Relaxed surfaces of HfPd4Mg4 (I4/mmm)

Miller indices refer to the conventional cell with roughly a = 3.2 Å, c = 28.5 Å. A slab's termination, or an adsorbate's site, needn't be the most stable one. Unless it was free, the lattice is the bulk crystal's, which may come from another functional.

A (001) slab (1 Hf, 4 Mg and 4 Pd atoms), relaxed in RPBE:
9
Lattice="3.3707 0 0 0 3.3707 0 0 0 27.3108" pbc="T T F"
Mg 0 0 7.472
Pd 1.685 1.685 8.847
Mg 0 0 10.442
Pd 1.685 1.685 12.112
Hf 0 0 13.655
Pd 1.685 1.685 15.198
Mg 0 0 16.869
Pd 1.685 1.685 18.464
Mg 0 0 19.839

A (001) slab with H added as an adsorbate (1 H, 4 Hf, 16 Mg and 16 Pd atoms), relaxed in RPBE with the first 24 atoms held:
37
Lattice="6.7413 0 0 0 6.7413 0 0 0 27.3108" pbc="T T F"
Mg 0 0 6.222
Mg 3.371 0 6.222
Mg 0 3.371 6.222
Mg 3.371 3.371 6.222
Pd 1.685 1.685 7.597
Pd 5.056 1.685 7.597
Pd 1.685 5.056 7.597
Pd 5.056 5.056 7.597
Mg 0 0 9.192
Mg 3.371 0 9.192
Mg 0 3.371 9.192
Mg 3.371 3.371 9.192
Pd 1.685 1.685 10.862
Pd 5.056 1.685 10.862
Pd 1.685 5.056 10.862
Pd 5.056 5.056 10.862
Hf 0 0 12.405
Hf 3.371 0 12.405
Hf 0 3.371 12.405
Hf 3.371 3.371 12.405
Pd 1.685 1.685 13.948
Pd 5.056 1.685 13.948
Pd 1.685 5.056 13.948
Pd 5.056 5.056 13.948
Mg 0.001 0 15.642
Mg 3.369 0 15.642
Mg 3.456 3.371 15.588
Mg 6.656 3.371 15.588
Pd 1.685 1.792 17.044
Pd 1.685 4.949 17.044
Pd 5.056 1.561 17.313
Pd 5.056 5.18 17.313
Mg 3.397 3.371 18.518
Mg 6.715 3.371 18.518
Mg 0.2 0 18.715
Mg 3.171 0 18.715
H 1.685 0 20

A (001) slab with H added as an adsorbate (1 H, 4 Hf, 16 Mg and 16 Pd atoms), relaxed in RPBE with the first 24 atoms held:
37
Lattice="6.7413 0 0 0 6.7413 0 0 0 27.3108" pbc="T T F"
Mg 0 0 6.222
Mg 3.371 0 6.222
Mg 0 3.371 6.222
Mg 3.371 3.371 6.222
Pd 1.685 1.685 7.597
Pd 5.056 1.685 7.597
Pd 1.685 5.056 7.597
Pd 5.056 5.056 7.597
Mg 0 0 9.192
Mg 3.371 0 9.192
Mg 0 3.371 9.192
Mg 3.371 3.371 9.192
Pd 1.685 1.685 10.862
Pd 5.056 1.685 10.862
Pd 1.685 5.056 10.862
Pd 5.056 5.056 10.862
Hf 0 0 12.405
Hf 3.371 0 12.405
Hf 0 3.371 12.405
Hf 3.371 3.371 12.405
Pd 1.685 1.685 13.948
Pd 5.056 1.685 13.948
Pd 1.685 5.056 13.948
Pd 5.056 5.056 13.948
Mg 0.015 0.015 15.622
Mg 3.356 0.015 15.622
Mg 0.015 3.356 15.622
Mg 3.356 3.356 15.622
Pd 5.056 1.685 17.202
Pd 1.685 5.056 17.202
Pd 5.056 5.056 17.208
Pd 1.685 1.685 17.403
Mg 3.402 3.402 18.613
Mg 6.71 3.402 18.613
Mg 3.402 6.71 18.613
Mg 6.71 6.71 18.613
H 1.685 1.685 19.127

A (001) slab with CO added as an adsorbate (1 C, 4 Hf, 16 Mg, 1 O and 16 Pd atoms), relaxed in RPBE with the first 24 atoms held:
38
Lattice="6.7413 0 0 0 6.7413 0 0 0 27.3108" pbc="T T F"
Mg 0 0 6.222
Mg 3.371 0 6.222
Mg 0 3.371 6.222
Mg 3.371 3.371 6.222
Pd 1.685 1.685 7.597
Pd 5.056 1.685 7.597
Pd 1.685 5.056 7.597
Pd 5.056 5.056 7.597
Mg 0 0 9.192
Mg 3.371 0 9.192
Mg 0 3.371 9.192
Mg 3.371 3.371 9.192
Pd 1.685 1.685 10.862
Pd 5.056 1.685 10.862
Pd 1.685 5.056 10.862
Pd 5.056 5.056 10.862
Hf 0 0 12.405
Hf 3.371 0 12.405
Hf 0 3.371 12.405
Hf 3.371 3.371 12.405
Pd 1.685 1.685 13.948
Pd 5.056 1.685 13.948
Pd 1.685 5.056 13.948
Pd 5.056 5.056 13.948
Mg 0 0 15.615
Mg 3.371 0 15.589
Mg 0 3.371 15.589
Mg 3.371 3.371 15.589
Pd 1.682 1.682 17.164
Pd 5.059 1.682 17.165
Pd 1.681 5.06 17.165
Pd 5.06 5.06 17.165
Mg 3.371 3.371 18.541
Mg 0 0 18.628
Mg 3.371 0 18.554
Mg 0 3.37 18.554
C 0.002 0.021 20.886
O 0.002 0.041 22.041

A (001) slab with CO added as an adsorbate (1 C, 4 Hf, 16 Mg, 1 O and 16 Pd atoms), relaxed in RPBE with the first 24 atoms held:
38
Lattice="6.7413 0 0 0 6.7413 0 0 0 27.3108" pbc="T T F"
Mg 0 0 6.222
Mg 3.371 0 6.222
Mg 0 3.371 6.222
Mg 3.371 3.371 6.222
Pd 1.685 1.685 7.597
Pd 5.056 1.685 7.597
Pd 1.685 5.056 7.597
Pd 5.056 5.056 7.597
Mg 0 0 9.192
Mg 3.371 0 9.192
Mg 0 3.371 9.192
Mg 3.371 3.371 9.192
Pd 1.685 1.685 10.862
Pd 5.056 1.685 10.862
Pd 1.685 5.056 10.862
Pd 5.056 5.056 10.862
Hf 0 0 12.405
Hf 3.371 0 12.405
Hf 0 3.371 12.405
Hf 3.371 3.371 12.405
Pd 1.685 1.685 13.948
Pd 5.056 1.685 13.948
Pd 1.685 5.056 13.948
Pd 5.056 5.056 13.948
Mg 3.426 3.385 15.626
Mg 6.686 3.385 15.626
Mg 3.427 6.729 15.627
Mg 6.685 6.729 15.626
Pd 1.685 1.717 17.018
Pd 1.686 5.052 17.046
Pd 5.056 1.707 17.238
Pd 5.055 5.043 17.349
Mg 0.07 6.724 18.635
Mg 3.3 6.724 18.635
Mg 0.068 3.404 18.662
Mg 3.302 3.404 18.663
C 1.685 1.539 19.148
O 1.685 2.656 19.874
